Relaxed structures from a DFT study of Ta at the coincidence interface of Cu(111) with Ru(0001)

They can include metastable forms and reference structures, such as a clean host or a free molecule. Learned potentials proposed many of the starting structures, and made any amorphous part.

A periodic cell (Cu107Ta), relaxed in r2SCAN:
108
Lattice="10.727 0 0 0 10.727 0 0 0 10.727" pbc="T T T"
Cu 0 -0.001 -0.001
Cu 3.575 0 0.001
Ta 7.151 0 0
Cu 1.787 1.788 0
Cu 5.318 1.831 0
Cu 8.983 1.831 0.001
Cu 0.018 3.595 0
Cu 3.556 3.594 0.002
Cu 7.151 3.574 0.001
Cu 1.787 5.363 0
Cu 5.364 5.363 0.002
Cu 3.557 7.131 0
Cu 7.151 7.153 -0.001
Cu 1.787 8.938 0
Cu 5.319 8.896 -0.001
Cu 8.984 8.896 0
Cu 1.786 -0.001 1.789
Cu 8.983 0 1.831
Cu 0.013 1.798 1.797
Cu 3.561 1.795 1.798
Cu 7.15 1.83 1.832
Cu 1.788 3.581 1.793
Cu 5.354 3.587 1.798
Cu 8.945 3.59 1.795
Cu 0.003 5.364 1.792
Cu 3.57 5.364 1.793
Cu 7.15 5.363 1.787
Cu 1.786 7.147 1.792
Cu 5.355 7.139 1.798
Cu 8.946 7.136 1.797
Cu 0.012 8.93 1.797
Cu 3.562 8.929 1.797
Cu 7.151 8.896 1.832
Cu 5.32 10.726 1.831
Cu 0.019 -0.001 3.595
Cu 3.555 -0.001 3.595
Cu 7.151 -0.001 3.576
Cu 1.786 1.793 3.581
Cu 5.354 1.796 3.59
Cu 8.946 1.797 3.588
Cu 0.002 3.581 3.58
Cu 3.57 3.58 3.58
Cu 7.151 3.595 3.594
Cu 1.787 5.364 3.579
Cu 5.359 5.362 3.58
Cu 8.943 5.364 3.581
Cu 0.003 7.146 3.58
Cu 3.572 7.146 3.581
Cu 7.149 7.132 3.595
Cu 1.788 8.932 3.582
Cu 5.354 8.93 3.59
Cu 8.946 8.93 3.588
Cu 1.787 0 5.364
Cu 5.362 0 5.365
Cu 8.94 -0.001 5.362
Cu 0.002 1.793 5.362
Cu 3.57 1.794 5.364
Cu 7.151 1.789 5.363
Cu 1.786 3.581 5.363
Cu 5.359 3.579 5.364
Cu 8.944 3.582 5.364
Cu 0.003 5.365 5.363
Cu 3.572 5.362 5.364
Cu 7.151 5.363 5.364
Cu 1.789 7.146 5.364
Cu 5.358 7.145 5.363
Cu 8.942 7.147 5.364
Cu 0.004 8.932 5.363
Cu 3.572 8.934 5.365
Cu 7.151 8.937 5.364
Cu 0.019 0 7.132
Cu 3.555 0 7.132
Cu 1.786 1.795 7.145
Cu 5.356 1.796 7.139
Cu 8.947 1.796 7.137
Cu 0.003 3.581 7.146
Cu 3.571 3.58 7.147
Cu 7.152 3.594 7.132
Cu 1.788 5.362 7.148
Cu 5.358 5.363 7.146
Cu 8.942 5.364 7.147
Cu 0.004 7.146 7.148
Cu 3.572 7.145 7.147
Cu 7.15 7.131 7.133
Cu 1.788 8.934 7.146
Cu 5.355 8.929 7.139
Cu 8.948 8.93 7.137
Cu 7.151 0 7.152
Cu 1.789 0 8.938
Cu 5.319 -0.001 8.896
Cu 8.982 0.001 8.897
Cu 0.013 1.797 8.93
Cu 3.563 1.797 8.93
Cu 7.15 1.83 8.896
Cu 1.788 3.579 8.935
Cu 5.355 3.59 8.931
Cu 8.947 3.588 8.93
Cu 0.005 5.362 8.935
Cu 3.571 5.363 8.935
Cu 7.152 5.363 8.94
Cu 1.787 7.145 8.934
Cu 5.356 7.136 8.932
Cu 8.948 7.139 8.929
Cu 0.013 8.931 8.929
Cu 3.562 8.929 8.93
Cu 7.151 8.897 8.895
Cu 8.938 5.364 10.726
Cu 0.019 7.132 10.726

A periodic cell (Cu108Ta), relaxed in r2SCAN:
109
Lattice="10.727 0 0 0 10.727 0 0 0 10.727" pbc="T T T"
Cu 5.371 1.779 0.01
Cu 10.717 7.16 0.011
Cu 1.816 8.909 -0.001
Cu 8.918 8.955 0.036
Cu 7.166 10.713 0.037
Cu 9.349 0.418 1.376
Cu 6.723 8.523 1.364
Cu 3.541 1.79 1.76
Cu 7.165 1.753 1.807
Cu 0.174 1.959 1.828
Cu 1.829 3.617 1.779
Cu 5.358 3.603 1.76
Cu 8.937 3.562 1.79
Cu 0.002 5.331 1.757
Cu 3.53 5.317 1.779
Cu 7.151 5.37 1.791
Cu 5.19 6.969 1.826
Cu 1.819 7.147 1.758
Cu 8.918 7.185 1.804
Cu 3.589 8.938 1.79
Cu 10.689 8.952 1.807
Cu 1.776 10.724 1.791
Cu 5.397 10.714 1.808
Ta 8.045 9.815 2.699
Cu 5.182 1.964 3.541
Cu 0.182 6.965 3.536
Cu 1.815 1.79 3.607
Cu 8.923 1.75 3.564
Cu 0.001 3.605 3.607
Cu 3.53 3.618 3.591
Cu 7.151 3.561 3.578
Cu 1.834 5.315 3.589
Cu 5.358 5.331 3.608
Cu 8.937 5.375 3.576
Cu 3.546 7.146 3.606
Cu 7.165 7.186 3.561
Cu 1.775 8.937 3.577
Cu 5.397 8.956 3.562
Cu 3.583 10.725 3.578
Cu 10.69 10.706 3.562
Cu 6.731 0.427 3.998
Cu 9.372 8.505 4.006
Cu 7.168 8.953 5.33
Cu 8.923 10.707 5.332
Cu 1.817 0.03 5.371
Cu 3.558 1.813 5.394
Cu 10.716 1.779 5.358
Cu 1.783 3.572 5.385
Cu 5.336 3.589 5.393
Cu 8.967 3.607 5.369
Cu 0.024 5.346 5.393
Cu 7.118 5.331 5.369
Cu 3.577 5.364 5.384
Cu 1.803 7.123 5.392
Cu 5.371 7.16 5.358
Cu 3.543 8.908 5.37
Cu 7.19 1.964 5.547
Cu 8.895 6.969 5.548
Cu 0.18 8.979 5.549
Cu 5.185 10.688 5.54
Cu 8.937 8.937 7.143
Cu 7.151 10.725 7.142
Cu 0.002 0.029 7.186
Cu 3.53 0.01 7.199
Cu 1.784 1.804 7.153
Cu 5.336 1.813 7.17
Cu 8.968 1.791 7.184
Cu 0.017 3.573 7.152
Cu 3.563 3.584 7.163
Cu 7.139 3.619 7.2
Cu 8.948 5.316 7.202
Cu 1.796 5.355 7.164
Cu 5.344 5.364 7.153
Cu 0.023 7.123 7.171
Cu 3.577 7.132 7.152
Cu 7.118 7.146 7.186
Cu 1.832 8.925 7.201
Cu 5.359 8.909 7.184
Cu 1.828 0.009 8.9
Cu 5.36 0.029 8.911
Cu 0.025 1.813 8.926
Cu 3.575 1.804 8.943
Cu 7.12 1.789 8.91
Cu 1.795 3.585 8.932
Cu 5.343 3.572 8.944
Cu 8.95 3.618 8.9
Cu 7.138 5.317 8.899
Cu 0.015 5.364 8.944
Cu 3.565 5.353 8.932
Cu 1.784 7.131 8.944
Cu 5.335 7.124 8.927
Cu 8.965 7.146 8.913
Cu -0.001 8.909 8.912
Cu 3.529 8.927 8.897
Cu 7.15 8.938 8.954
Cu 8.936 10.725 8.951
Cu 5.183 8.978 10.547
Cu 8.9 1.959 10.553
Cu 7.184 6.971 10.556
Cu 0.168 10.69 10.556
Cu 3.545 0.029 10.725
Cu 1.801 1.813 10.703
Cu 0.024 3.588 10.703
Cu 3.576 3.572 10.711
Cu 7.121 3.602 10.725
Cu 5.335 5.343 10.702
Cu 8.967 5.332 10.725
Cu 1.785 5.364 10.712
Cu 3.56 7.124 10.703

A periodic cell (Cu90Ru48Ta), relaxed in r2SCAN with the first 25 atoms held:
139
Lattice="8.8487 2.1895 0 -6.3205 6.5684 0 0 0 23.3596" pbc="T T T"
Ru 1.865 1.82 19.224
Ru -0.64 2.51 19.224
Ru 6.286 2.876 19.211
Ru 3.736 3.631 19.201
Ru 1.248 4.398 19.211
Ru -1.245 5.075 19.206
Ru 5.706 5.415 19.201
Ru -3.764 5.81 19.211
Ru 3.176 6.228 19.201
Ru -6.305 6.564 19.224
Ru 0.625 6.946 19.206
Ru -1.931 7.631 19.206
Cu 0.414 1.442 21.442
Cu 3.009 1.428 21.478
Cu 5.542 1.465 21.459
Cu 1.751 3.516 21.503
Cu -0.872 3.696 21.478
Cu 6.797 3.752 21.503
Cu 0.398 5.747 21.459
Cu -4.779 5.815 21.503
Cu -2.171 5.871 21.459
Cu 1.633 7.959 21.478
Cu 4.341 3.645 21.597
Cu -3.459 3.742 21.597
Cu 2.886 5.696 21.597
Cu 1.696 0.717 0.173
Cu -2.108 2.903 0.219
Cu 0.406 2.876 0.173
Cu 2.975 2.881 0.218
Cu 5.535 2.875 0.225
Cu 8.031 2.869 0.172
Cu 1.656 5.032 0.231
Cu -3.382 5.124 0.233
Cu -0.865 5.08 0.186
Cu 0.435 7.234 0.187
Cu 2.945 7.247 0.216
Cu -2.08 7.283 0.188
Cu 4.219 5.074 0.278
Cu -0.821 6.512 2.247
Cu -0.825 2.124 2.253
Cu 1.699 2.144 2.256
Cu 4.243 2.144 2.267
Cu 6.78 2.124 2.254
Cu -2.095 4.33 2.269
Cu 0.419 4.314 2.262
Cu 2.961 4.323 2.29
Cu 5.504 4.32 2.287
Cu -5.864 6.519 2.254
Cu -3.346 6.542 2.265
Cu 1.712 6.506 2.262
Cu 4.237 6.526 2.291
Cu 0.462 1.389 4.327
Cu 2.983 1.405 4.327
Cu 5.517 1.384 4.302
Cu -3.333 3.576 4.337
Cu -0.813 3.564 4.322
Cu 1.709 3.579 4.334
Cu 4.245 3.582 4.337
Cu 6.782 3.568 4.325
Cu -4.587 5.781 4.331
Cu -2.069 5.77 4.314
Cu 0.462 5.766 4.303
Cu 2.989 5.772 4.337
Cu 1.733 7.96 4.308
Cu -0.781 5.009 6.345
Cu 0.484 7.214 6.342
Cu 1.747 0.655 6.405
Cu -2.059 2.811 6.392
Cu 0.464 2.823 6.406
Cu 2.983 2.848 6.402
Cu 5.517 2.819 6.362
Cu 8.065 2.832 6.392
Cu -3.308 5.018 6.386
Cu 1.74 5.029 6.385
Cu 4.263 5.025 6.401
Cu -2.06 7.21 6.363
Cu 3.017 7.231 6.373
Cu 4.23 2.075 8.416
Cu 6.787 2.076 8.402
Cu -2.013 4.243 8.421
Cu 5.523 4.242 8.446
Cu 0.51 4.277 8.434
Cu -0.761 6.453 8.355
Cu 1.781 6.505 8.402
Cu -0.795 2.069 8.503
Cu 1.738 2.094 8.502
Cu 3.016 4.306 8.485
Cu -3.294 6.439 8.455
Cu -5.819 6.488 8.465
Cu 4.294 6.471 8.458
Cu -1.898 5.672 10.431
Cu 0.567 5.814 10.41
Cu -0.865 7.862 10.4
Cu 2.969 1.215 10.545
Cu 4.211 3.424 10.537
Cu 6.738 3.417 10.526
Cu -0.597 3.563 10.536
Cu -4.604 5.727 10.547
Cu 1.706 7.991 10.485
Cu 0.47 1.368 10.594
Cu 1.831 3.56 10.564
Cu 2.986 5.818 10.559
Ta -3.247 3.475 10.744
Ru 1.465 0.377 12.822
Ru 3.376 2.194 12.825
Ru 0.809 2.896 12.817
Ru 7.823 3.252 12.82
Ru -1.674 3.663 12.82
Ru 5.28 3.971 12.799
Ru 2.726 4.692 12.829
Ru 0.187 5.436 12.837
Ru -2.358 6.223 12.816
Ru 4.563 6.594 12.812
Ru 2.099 7.256 12.844
Ru -0.399 8.02 12.835
Ru 1.889 1.814 14.948
Ru 6.32 2.908 14.948
Ru 1.252 4.361 14.938
Ru -1.288 5.1 14.932
Ru 5.674 5.454 14.95
Ru 0.625 6.915 14.921
Ru -1.903 7.66 14.92
Ru -0.645 2.533 14.961
Ru 3.787 3.645 14.953
Ru -3.798 5.825 14.963
Ru 3.151 6.175 14.979
Ru 2.527 8.736 14.951
Ru 3.362 2.171 17.096
Ru 0.833 2.908 17.098
Ru 7.784 3.261 17.109
Ru -1.691 3.631 17.102
Ru 5.256 3.988 17.118
Ru 2.727 4.731 17.125
Ru 0.199 5.464 17.076
Ru -2.315 6.188 17.089
Ru 4.638 6.55 17.116
Ru -4.848 6.918 17.104
Ru 2.095 7.284 17.103
Ru -0.433 8.003 17.077

A periodic cell (Cu90Ru48Ta), relaxed in r2SCAN with the first 25 atoms held:
139
Lattice="8.8487 2.1895 0 -6.3205 6.5684 0 0 0 23.3596" pbc="T T T"
Ru 1.865 1.82 19.224
Ru -0.64 2.51 19.224
Ru 6.286 2.876 19.211
Ru 3.736 3.631 19.201
Ru 1.248 4.398 19.211
Ru -1.245 5.075 19.206
Ru 5.706 5.415 19.201
Ru -3.764 5.81 19.211
Ru 3.176 6.228 19.201
Ru -6.305 6.564 19.224
Ru 0.625 6.946 19.206
Ru -1.931 7.631 19.206
Cu 0.414 1.442 21.442
Cu 3.009 1.428 21.478
Cu 5.542 1.465 21.459
Cu 1.751 3.516 21.503
Cu -0.872 3.696 21.478
Cu 6.797 3.752 21.503
Cu 0.398 5.747 21.459
Cu -4.779 5.815 21.503
Cu -2.171 5.871 21.459
Cu 1.633 7.959 21.478
Cu 4.341 3.645 21.597
Cu -3.459 3.742 21.597
Cu 2.886 5.696 21.597
Cu 1.702 0.74 0.171
Cu -2.1 2.926 0.218
Cu 0.412 2.899 0.174
Cu 2.982 2.904 0.218
Cu 5.544 2.898 0.227
Cu 8.038 2.893 0.17
Cu -3.375 5.146 0.23
Cu -0.858 5.105 0.188
Cu 1.662 5.056 0.233
Cu -2.072 7.304 0.183
Cu 0.44 7.257 0.187
Cu 2.949 7.269 0.219
Cu 4.225 5.097 0.274
Cu -0.812 2.17 2.254
Cu 1.711 2.189 2.253
Cu 4.257 2.184 2.26
Cu 6.799 2.168 2.253
Cu -2.083 4.373 2.268
Cu 0.431 4.359 2.264
Cu 2.973 4.366 2.288
Cu 5.515 4.366 2.281
Cu 1.72 6.548 2.269
Cu -5.852 6.563 2.251
Cu -3.333 6.584 2.258
Cu -0.809 6.558 2.252
Cu 4.248 6.566 2.288
Cu 0.48 1.457 4.321
Cu 3.004 1.465 4.315
Cu 5.545 1.455 4.301
Cu -3.316 3.639 4.337
Cu -0.796 3.633 4.327
Cu 1.725 3.646 4.332
Cu 4.264 3.64 4.324
Cu 6.799 3.637 4.317
Cu -4.57 5.842 4.322
Cu -2.052 5.833 4.312
Cu 0.472 5.828 4.318
Cu 3.003 5.834 4.337
Cu 1.758 8.024 4.314
Cu -2.02 7.301 6.341
Cu 1.77 0.737 6.384
Cu -2.038 2.899 6.399
Cu 0.484 2.916 6.406
Cu 3.005 2.925 6.382
Cu 5.549 2.914 6.367
Cu 8.088 2.925 6.373
Cu -3.286 5.1 6.381
Cu -0.77 5.095 6.372
Cu 1.755 5.113 6.393
Cu 4.283 5.093 6.384
Cu 0.519 7.302 6.355
Cu 3.048 7.306 6.382
Cu 4.274 2.198 8.393
Cu 6.828 2.207 8.405
Cu -2.004 4.344 8.448
Cu 4.334 6.541 8.445
Cu -5.79 6.595 8.449
Cu -3.244 6.561 8.413
Cu -0.712 6.572 8.366
Cu 1.831 6.607 8.431
Cu -0.76 2.186 8.492
Cu 1.76 2.197 8.474
Cu 0.522 4.392 8.462
Cu 3.027 4.385 8.461
Cu 5.547 4.354 8.458
Cu 5.491 1.469 10.39
Cu -1.837 5.792 10.421
Cu 3.043 1.433 10.474
Cu 4.246 3.621 10.546
Cu 6.768 3.633 10.541
Cu 0.627 5.948 10.454
Cu 1.701 8.128 10.488
Cu 0.477 1.492 10.588
Cu -3.174 3.546 10.564
Cu -0.626 3.682 10.557
Cu 1.809 3.651 10.563
Cu 3.059 5.811 10.556
Ta -4.477 5.777 10.691
Ru 1.438 0.405 12.809
Ru 3.387 2.204 12.835
Ru 0.814 2.895 12.825
Ru 7.805 3.244 12.825
Ru -1.71 3.618 12.838
Ru 5.29 4 12.832
Ru 2.721 4.677 12.841
Ru 0.165 5.419 12.832
Ru -2.345 6.208 12.816
Ru 4.603 6.502 12.793
Ru 2.109 7.234 12.808
Ru -0.391 7.991 12.829
Ru -0.643 2.527 14.949
Ru 6.314 2.894 14.932
Ru 1.254 4.36 14.944
Ru -1.29 5.084 14.921
Ru -3.805 5.811 14.941
Ru 0.624 6.905 14.925
Ru -1.909 7.646 14.909
Ru 1.894 1.817 14.976
Ru 3.789 3.638 14.963
Ru 5.678 5.443 14.989
Ru 3.156 6.18 14.966
Ru 2.522 8.721 14.951
Ru 3.366 2.166 17.107
Ru 0.831 2.906 17.102
Ru 7.785 3.256 17.103
Ru -1.687 3.628 17.106
Ru 5.256 3.98 17.117
Ru 2.726 4.731 17.118
Ru 0.196 5.459 17.072
Ru -2.317 6.185 17.083
Ru 4.638 6.55 17.12
Ru -4.846 6.913 17.102
Ru 2.098 7.279 17.11
Ru -0.432 8 17.072

A periodic cell (Cu90Ru48Ta), relaxed in r2SCAN with the first 25 atoms held:
139
Lattice="8.8487 2.1895 0 -6.3205 6.5684 0 0 0 23.3596" pbc="T T T"
Ru 1.865 1.82 19.224
Ru -0.64 2.51 19.224
Ru 6.286 2.876 19.211
Ru 3.736 3.631 19.201
Ru 1.248 4.398 19.211
Ru -1.245 5.075 19.206
Ru 5.706 5.415 19.201
Ru -3.764 5.81 19.211
Ru 3.176 6.228 19.201
Ru -6.305 6.564 19.224
Ru 0.625 6.946 19.206
Ru -1.931 7.631 19.206
Cu 0.414 1.442 21.442
Cu 3.009 1.428 21.478
Cu 5.542 1.465 21.459
Cu 1.751 3.516 21.503
Cu -0.872 3.696 21.478
Cu 6.797 3.752 21.503
Cu 0.398 5.747 21.459
Cu -4.779 5.815 21.503
Cu -2.171 5.871 21.459
Cu 1.633 7.959 21.478
Cu 4.341 3.645 21.597
Cu -3.459 3.742 21.597
Cu 2.886 5.696 21.597
Cu 1.707 0.742 0.169
Cu -2.095 2.931 0.217
Cu 0.418 2.904 0.174
Cu 2.987 2.91 0.218
Cu 5.55 2.904 0.224
Cu 8.043 2.897 0.172
Cu -0.853 5.109 0.188
Cu 1.665 5.062 0.232
Cu -3.37 5.15 0.229
Cu -2.068 7.311 0.186
Cu 0.445 7.261 0.188
Cu 2.955 7.273 0.219
Cu 4.232 5.101 0.276
Cu 1.721 2.195 2.249
Cu -5.843 6.571 2.249
Cu -0.803 2.179 2.253
Cu 4.269 2.198 2.259
Cu 6.805 2.176 2.255
Cu -2.074 4.382 2.268
Cu 0.44 4.368 2.265
Cu 2.98 4.378 2.285
Cu 5.528 4.374 2.285
Cu -3.324 6.591 2.261
Cu -0.8 6.567 2.252
Cu 1.728 6.557 2.268
Cu 4.258 6.576 2.288
Cu 0.493 1.467 4.318
Cu 3.023 1.482 4.309
Cu 5.553 1.467 4.305
Cu -0.785 3.646 4.327
Cu 6.817 3.647 4.323
Cu -3.302 3.652 4.338
Cu 1.74 3.654 4.322
Cu 4.274 3.663 4.325
Cu -2.04 5.846 4.316
Cu 0.485 5.842 4.316
Cu 3.017 5.849 4.337
Cu -4.557 5.854 4.324
Cu 1.768 8.036 4.312
Cu 1.802 0.758 6.37
Cu -2.019 2.912 6.398
Cu 0.504 2.926 6.393
Cu 5.557 2.94 6.357
Cu 8.113 2.932 6.384
Cu 3.026 2.951 6.38
Cu -3.271 5.115 6.388
Cu -0.754 5.11 6.371
Cu 1.77 5.123 6.376
Cu 4.297 5.127 6.403
Cu -2.006 7.318 6.356
Cu 0.528 7.319 6.352
Cu 3.061 7.324 6.383
Cu 4.285 2.226 8.398
Cu 6.834 2.236 8.398
Cu -1.979 4.355 8.444
Cu 0.538 4.389 8.437
Cu -5.725 6.61 8.444
Cu -3.212 6.57 8.418
Cu -0.699 6.587 8.379
Cu 1.834 6.618 8.418
Cu -0.727 2.187 8.491
Cu 1.801 2.224 8.461
Cu 3.041 4.422 8.47
Cu 5.554 4.398 8.459
Cu 4.341 6.586 8.473
Cu 5.481 1.48 10.385
Cu -1.845 5.786 10.442
Cu 0.624 5.881 10.424
Cu 3.038 1.37 10.491
Cu 4.246 3.624 10.547
Cu 6.733 3.78 10.526
Cu -4.404 5.825 10.522
Cu 0.591 1.564 10.57
Cu -3.211 3.689 10.572
Cu -0.618 3.677 10.554
Cu 1.849 3.7 10.563
Cu 3.134 5.893 10.591
Ta 1.785 8.183 10.653
Ru 3.384 2.182 12.827
Ru 0.823 2.9 12.823
Ru 7.794 3.261 12.769
Ru -1.72 3.615 12.829
Ru 5.284 4.004 12.833
Ru 2.734 4.678 12.845
Ru 0.162 5.404 12.829
Ru -2.368 6.211 12.826
Ru 4.61 6.548 12.838
Ru -4.859 6.922 12.797
Ru 2.098 7.186 12.836
Ru -0.399 7.994 12.829
Ru 1.881 1.803 14.932
Ru 6.319 2.89 14.928
Ru 1.256 4.358 14.949
Ru -1.287 5.085 14.92
Ru -3.813 5.813 14.935
Ru -1.91 7.643 14.925
Ru 2.522 8.732 14.944
Ru -0.644 2.533 14.964
Ru 3.786 3.63 14.952
Ru 5.675 5.445 14.958
Ru 3.164 6.168 15.01
Ru 0.618 6.904 14.951
Ru 3.361 2.166 17.093
Ru 0.833 2.901 17.102
Ru 7.784 3.256 17.101
Ru -1.691 3.627 17.097
Ru 5.256 3.982 17.117
Ru 2.725 4.723 17.122
Ru 0.195 5.456 17.084
Ru -2.32 6.183 17.074
Ru 4.642 6.548 17.126
Ru -4.847 6.913 17.107
Ru 2.096 7.282 17.102
Ru -0.435 8.002 17.086

A periodic cell (Cu90Ru48Ta), relaxed in r2SCAN with the first 25 atoms held:
139
Lattice="8.8487 2.1895 0 -6.3205 6.5684 0 0 0 23.3596" pbc="T T T"
Ru 1.865 1.82 19.224
Ru -0.64 2.51 19.224
Ru 6.286 2.876 19.211
Ru 3.736 3.631 19.201
Ru 1.248 4.398 19.211
Ru -1.245 5.075 19.206
Ru 5.706 5.415 19.201
Ru -3.764 5.81 19.211
Ru 3.176 6.228 19.201
Ru -6.305 6.564 19.224
Ru 0.625 6.946 19.206
Ru -1.931 7.631 19.206
Cu 0.414 1.442 21.442
Cu 3.009 1.428 21.478
Cu 5.542 1.465 21.459
Cu 1.751 3.516 21.503
Cu -0.872 3.696 21.478
Cu 6.797 3.752 21.503
Cu 0.398 5.747 21.459
Cu -4.779 5.815 21.503
Cu -2.171 5.871 21.459
Cu 1.633 7.959 21.478
Cu 4.341 3.645 21.597
Cu -3.459 3.742 21.597
Cu 2.886 5.696 21.597
Cu 1.669 0.763 0.17
Cu -2.135 2.948 0.215
Cu 0.38 2.921 0.173
Cu 2.949 2.927 0.218
Cu 5.51 2.919 0.233
Cu 8.003 2.915 0.174
Cu -0.893 5.127 0.186
Cu 1.63 5.081 0.23
Cu -3.411 5.168 0.226
Cu -2.106 7.328 0.188
Cu 0.407 7.279 0.189
Cu 2.914 7.292 0.218
Cu 4.194 5.118 0.275
Cu -0.88 2.215 2.25
Cu -5.917 6.606 2.25
Cu 1.647 2.231 2.251
Cu 4.192 2.229 2.267
Cu 6.731 2.207 2.263
Cu -2.15 4.417 2.265
Cu 0.367 4.404 2.26
Cu 2.91 4.409 2.286
Cu 5.453 4.407 2.288
Cu -3.399 6.625 2.257
Cu -0.873 6.602 2.253
Cu 1.655 6.591 2.27
Cu 4.183 6.609 2.285
Cu 0.376 1.522 4.311
Cu 2.905 1.528 4.315
Cu 5.442 1.514 4.315
Cu -3.413 3.703 4.334
Cu -0.894 3.701 4.32
Cu 1.633 3.71 4.325
Cu 4.171 3.706 4.335
Cu 6.705 3.693 4.324
Cu -4.668 5.905 4.323
Cu -2.148 5.898 4.312
Cu 0.38 5.893 4.317
Cu 2.912 5.896 4.337
Cu 1.662 8.084 4.317
Cu 1.628 0.829 6.37
Cu -2.163 2.977 6.381
Cu 0.354 3.01 6.386
Cu 2.88 3.012 6.381
Cu 5.422 2.987 6.383
Cu 7.963 2.998 6.383
Cu -3.412 5.185 6.378
Cu -0.895 5.189 6.369
Cu 1.638 5.199 6.387
Cu 4.166 5.182 6.4
Cu -2.163 7.38 6.36
Cu 0.39 7.381 6.36
Cu 2.925 7.387 6.389
Cu 1.581 2.329 8.449
Cu 4.096 2.293 8.412
Cu 6.688 2.295 8.43
Cu -2.152 4.442 8.427
Cu 0.37 4.523 8.442
Cu -3.453 6.669 8.413
Cu -0.894 6.694 8.396
Cu 1.677 6.707 8.434
Cu 0.367 0.118 8.455
Cu -0.907 2.277 8.463
Cu 5.404 4.433 8.462
Cu 2.885 4.498 8.466
Cu 4.188 6.648 8.457
Cu 5.307 1.703 10.417
Cu 2.744 1.545 10.469
Cu -3.393 3.645 10.525
Cu -0.747 3.748 10.496
Cu -4.768 5.858 10.494
Cu 0.441 6.125 10.452
Cu 1.55 8.246 10.54
Cu 0.349 1.543 10.572
Cu 4.054 3.748 10.569
Cu 1.635 3.844 10.552
Cu 6.675 3.803 10.552
Ta -2.15 5.916 10.648
Cu 2.914 5.978 10.572
Ru 3.43 2.156 12.809
Ru 0.841 2.86 12.801
Ru 7.818 3.234 12.806
Ru -1.725 3.609 12.801
Ru 5.295 3.981 12.81
Ru 2.748 4.686 12.827
Ru 0.187 5.379 12.808
Ru 4.625 6.575 12.802
Ru -4.823 6.921 12.795
Ru 2.117 7.233 12.803
Ru -0.384 7.958 12.806
Ru -2.317 6.182 12.99
Ru 1.905 1.797 14.937
Ru -0.629 2.518 14.929
Ru 6.324 2.887 14.921
Ru 3.798 3.623 14.943
Ru 1.271 4.338 14.942
Ru 5.679 5.441 14.939
Ru 3.164 6.167 14.948
Ru 0.639 6.887 14.917
Ru 2.534 8.719 14.922
Ru -1.251 5.051 14.982
Ru -3.814 5.799 15.001
Ru -1.883 7.658 14.99
Ru 3.363 2.169 17.11
Ru 0.837 2.896 17.096
Ru 7.791 3.251 17.089
Ru -1.688 3.61 17.105
Ru 5.262 3.979 17.109
Ru 2.734 4.725 17.112
Ru 0.214 5.454 17.087
Ru -2.311 6.177 17.089
Ru 4.64 6.533 17.125
Ru -4.849 6.915 17.108
Ru 2.105 7.276 17.092
Ru -0.413 7.998 17.085
